Relaxed surfaces of Dy2Ta3Ge4 (Pnma)

Miller indices refer to the conventional cell with roughly a = 7.0 Å, b = 13.4 Å, c = 7.1 Å. A slab's termination, or an adsorbate's site, needn't be the most stable one. Unless it was free, the lattice is the bulk crystal's, which may come from another functional.

A (010) slab (8 Dy, 16 Ge and 12 Ta atoms), relaxed in r2SCAN:
36
Lattice="6.9655 0 0 0 7.1341 0 0 0 27.6644" pbc="T T F"
Ge 5.884 3.88 7.689
Ge 2.401 6.822 7.689
Dy 0.007 1.185 8.316
Dy 3.49 2.383 8.316
Ta 1.042 4.856 8.824
Ta 4.525 5.845 8.824
Ge 4.832 1.002 10.412
Ge 1.349 2.565 10.412
Ta 5.818 3.679 10.516
Ge 3.182 4.397 10.471
Ge 6.665 6.304 10.471
Ta 2.335 7.022 10.516
Ta 1.091 4.802 12.121
Ta 4.574 5.899 12.121
Dy 6.936 1.247 12.543
Dy 3.453 2.32 12.543
Ge 5.736 3.849 13.282
Ge 2.253 6.853 13.282
Ge 4.712 0.281 14.382
Ge 1.23 3.286 14.382
Dy 3.513 4.814 15.121
Dy 0.03 5.888 15.121
Ta 2.392 1.235 15.544
Ta 5.875 2.332 15.544
Ta 4.631 0.112 17.149
Ta 1.148 3.455 17.149
Ge 0.301 0.83 17.193
Ge 3.783 2.737 17.193
Ge 5.617 4.569 17.252
Ge 2.134 6.132 17.252
Ta 2.44 1.289 18.84
Ta 5.923 2.278 18.84
Dy 3.475 4.752 19.349
Dy 6.958 5.95 19.349
Ge 4.564 0.312 19.976
Ge 1.082 3.255 19.976

A (101) slab (24 Dy, 48 Ge and 36 Ta atoms), relaxed in r2SCAN:
108
Lattice="9.9706 0 0 0 13.4442 0 0 0 31.0807" pbc="T T F"
Ge 8.969 10.083 7.767
Ge 2.752 10.083 8.84
Ge 5.273 10.083 8.804
Dy 0.81 8.019 8.9
Dy 0.81 12.147 8.9
Dy 5.747 1.183 9.006
Dy 5.747 5.539 9.006
Ta 7.321 8.557 9.151
Ta 7.321 11.61 9.151
Ge 2.966 0.741 9.384
Ge 2.966 5.981 9.384
Ge 8.561 0.641 9.519
Ge 8.561 6.081 9.519
Ta 3.083 3.361 9.801
Ta 8.388 3.361 9.936
Ge 9.23 10.083 10.314
Ta 4.048 8.361 10.435
Ta 4.048 11.806 10.435
Ta 0.748 1.759 10.602
Ta 0.748 4.963 10.602
Ge 5.738 3.361 10.719
Ge 6.316 7.256 11.252
Ta 6.595 10.083 11.322
Ge 6.316 12.91 11.252
Ta 1.725 10.083 11.443
Ge 1.787 7.277 11.604
Ge 1.787 12.889 11.604
Ta 7.502 1.71 12.143
Ta 7.502 5.012 12.143
Dy 4.104 1.284 12.165
Dy 4.104 5.438 12.165
Dy 9.057 7.946 12.177
Dy 9.057 12.221 12.177
Ge 2.205 3.361 12.285
Ge 9.537 3.361 12.356
Ge 4.185 10.083 12.548
Ge 5.816 3.361 13.435
Ge 0.409 10.083 13.811
Dy 0.895 1.256 13.917
Dy 0.895 5.466 13.917
Dy 5.848 8.008 13.941
Ta 2.451 8.434 13.88
Ge 7.798 10.083 13.866
Ta 2.451 11.732 13.88
Dy 5.848 12.158 13.941
Ge 8.161 0.574 14.464
Ge 8.161 6.148 14.464
Ta 8.256 3.361 14.683
Ta 3.432 3.361 14.821
Ge 3.609 0.561 14.857
Ge 3.609 6.161 14.857
Ge 4.199 10.083 15.242
Ta 5.885 1.709 15.498
Ta 5.885 5.013 15.498
Ta 9.191 8.431 15.583
Ta 9.191 11.735 15.583
Ge 0.906 3.361 15.838
Ge 1.495 7.283 16.224
Ge 1.495 12.883 16.224
Ta 1.673 10.083 16.26
Ta 6.819 10.083 16.398
Ge 6.915 7.296 16.616
Ge 6.915 12.87 16.616
Dy 9.227 1.286 17.14
Dy 9.227 5.436 17.14
Ta 2.653 1.712 17.2
Ge 7.277 3.361 17.215
Ta 2.653 5.01 17.2
Dy 4.209 7.978 17.163
Dy 4.209 12.188 17.163
Ge 4.695 3.361 17.269
Ge 9.259 10.083 17.645
Ge 0.92 3.361 18.533
Ge 5.538 10.083 18.725
Ge 2.899 10.083 18.795
Dy 6.018 1.224 18.904
Dy 6.018 5.498 18.904
Dy 1 8.006 18.916
Ta 7.573 8.432 18.937
Ta 7.573 11.734 18.937
Dy 1 12.16 18.916
Ge 3.318 0.555 19.477
Ge 3.318 6.167 19.477
Ta 3.38 3.361 19.637
Ge 8.76 0.534 19.829
Ta 8.481 3.361 19.759
Ge 8.76 6.188 19.829
Ge 9.337 10.083 20.361
Ta 4.357 8.481 20.478
Ta 4.357 11.685 20.478
Ta 1.056 1.639 20.645
Ta 1.056 5.084 20.645
Ge 5.845 3.361 20.767
Ta 6.688 10.083 21.145
Ta 2.022 10.083 21.279
Ge 6.514 7.363 21.562
Ge 6.514 12.803 21.562
Ge 2.139 7.463 21.697
Ge 2.139 12.704 21.697
Ta 7.754 1.835 21.93
Ta 7.754 4.888 21.93
Dy 9.328 7.905 22.074
Dy 9.328 12.261 22.074
Dy 4.295 1.297 22.181
Ge 2.353 3.361 22.241
Dy 4.295 5.425 22.181
Ge 9.803 3.361 22.277
Ge 6.106 3.361 23.314

A (001) slab (16 Dy, 32 Ge and 24 Ta atoms), relaxed in r2SCAN:
72
Lattice="6.9655 0 0 0 13.4442 0 0 0 29.4084" pbc="T T F"
Ge 6.028 7.435 7.856
Ta 5.69 10.083 7.906
Ge 6.028 12.731 7.856
Ge 3.116 10.083 8.31
Ge 5.312 3.361 8.577
Dy 3.621 1.168 8.7
Dy 3.621 5.555 8.7
Ta 1.117 8.54 8.98
Ta 1.117 11.626 8.98
Dy 0.019 1.313 9.818
Dy 0.019 5.409 9.818
Ta 4.55 8.437 9.892
Ta 4.55 11.729 9.892
Ge 2.213 3.361 10.102
Ge 6.623 10.083 10.412
Ge 2.24 7.213 10.844
Ge 2.24 12.953 10.844
Ta 2.312 10.083 11.079
Ta 4.666 3.361 11.268
Ge 4.72 0.568 11.386
Ge 4.72 6.154 11.386
Ge 0.32 3.361 11.948
Ge 4.813 10.083 12.165
Ta 2.399 1.717 12.348
Ta 2.399 5.005 12.348
Dy 6.926 7.984 12.399
Dy 6.926 12.182 12.399
Ta 5.886 1.708 13.463
Ta 5.886 5.014 13.463
Dy 3.441 7.989 13.466
Dy 3.441 12.177 13.466
Ge 1.331 10.083 13.733
Ge 3.787 3.361 13.846
Ge 1.236 0.557 14.417
Ge 1.236 6.165 14.417
Ta 1.161 3.361 14.581
Ta 5.805 10.083 14.827
Ge 5.729 7.279 14.992
Ge 5.729 12.887 14.992
Ge 3.178 10.083 15.562
Ge 5.635 3.361 15.675
Dy 3.525 1.267 15.942
Dy 3.525 5.455 15.942
Ta 1.08 8.43 15.945
Ta 1.08 11.736 15.945
Dy 0.039 1.262 17.01
Dy 0.039 5.46 17.01
Ta 4.567 8.439 17.061
Ta 4.567 11.727 17.061
Ge 2.153 3.361 17.244
Ge 6.646 10.083 17.46
Ge 2.245 7.29 18.023
Ge 2.245 12.876 18.023
Ta 2.299 10.083 18.14
Ta 4.654 3.361 18.33
Ge 4.725 0.491 18.564
Ge 4.725 6.231 18.564
Ge 0.342 3.361 18.996
Ge 4.753 10.083 19.307
Ta 2.416 1.715 19.516
Ta 2.416 5.007 19.516
Dy 6.946 8.035 19.591
Dy 6.946 12.131 19.591
Ta 5.848 1.818 20.428
Ta 5.848 4.904 20.428
Dy 3.345 7.89 20.708
Dy 3.345 12.277 20.708
Ge 1.654 10.083 20.832
Ge 3.849 3.361 21.099
Ta 1.276 3.361 21.502
Ge 0.938 0.713 21.552
Ge 0.938 6.009 21.552

A (011) slab (16 Dy, 32 Ge and 24 Ta atoms), relaxed in r2SCAN:
72
Lattice="6.9655 0 0 0 15.2198 0 0 0 26.9535" pbc="T T F"
Dy 6.905 4.308 7.744
Dy 3.543 11.918 7.744
Ge 4.601 2.373 7.773
Ge 5.847 9.982 7.773
Ge 1.262 6.822 7.864
Ge 2.221 14.432 7.864
Dy 3.458 4.921 8.585
Dy 0.025 12.531 8.585
Ta 5.819 7.353 8.899
Ta 4.629 14.963 8.899
Ta 2.531 1.644 9.142
Ta 0.952 9.253 9.142
Ge 0.317 0.078 9.336
Ge 3.166 7.688 9.336
Ta 5.9 2.187 10.062
Ta 4.548 9.797 10.062
Ge 1.266 3.656 10.258
Ge 5.753 4.966 10.278
Ge 2.217 11.266 10.258
Ge 4.695 12.576 10.278
Ta 1.161 6.359 10.645
Ta 2.322 13.969 10.645
Ge 3.811 0.852 11.222
Ge 6.637 8.461 11.222
Ta 4.493 6.883 11.572
Ta 5.955 14.493 11.572
Ta 1.165 1.255 11.804
Ta 2.318 8.865 11.804
Dy 3.528 3.717 11.989
Dy 6.92 11.327 11.989
Ge 5.638 1.767 12.797
Ge 4.81 9.377 12.797
Dy 0.057 4.227 12.932
Dy 3.426 11.837 12.932
Ge 2.241 6.29 13.015
Ge 1.242 13.9 13.015
Ge 4.725 5.585 13.939
Ge 5.723 13.195 13.939
Dy 3.54 0.039 14.021
Dy 6.908 7.649 14.021
Ge 2.156 2.499 14.157
Ge 1.327 10.109 14.157
Dy 0.046 0.549 14.964
Dy 3.437 8.159 14.964
Ta 4.647 3.011 15.15
Ta 5.801 10.621 15.15
Ta 2.473 4.993 15.382
Ta 1.01 12.602 15.382
Ge 0.328 3.414 15.732
Ge 3.155 11.024 15.732
Ta 5.805 5.516 16.309
Ta 4.643 13.126 16.309
Ge 4.749 0.61 16.696
Ge 1.213 6.91 16.675
Ge 5.7 8.219 16.696
Ge 2.27 14.52 16.675
Ta 2.417 2.079 16.891
Ta 1.065 9.689 16.891
Ge 3.799 4.188 17.617
Ge 6.649 11.798 17.617
Ta 6.014 2.622 17.811
Ta 4.435 10.232 17.811
Ta 1.146 4.523 18.055
Ta 2.336 12.133 18.055
Dy 3.507 6.955 18.368
Dy 6.941 14.565 18.368
Ge 5.703 5.053 19.089
Ge 4.745 12.663 19.089
Ge 1.118 1.893 19.18
Dy 0.06 7.568 19.209
Ge 2.365 9.503 19.18
Dy 3.422 15.178 19.209
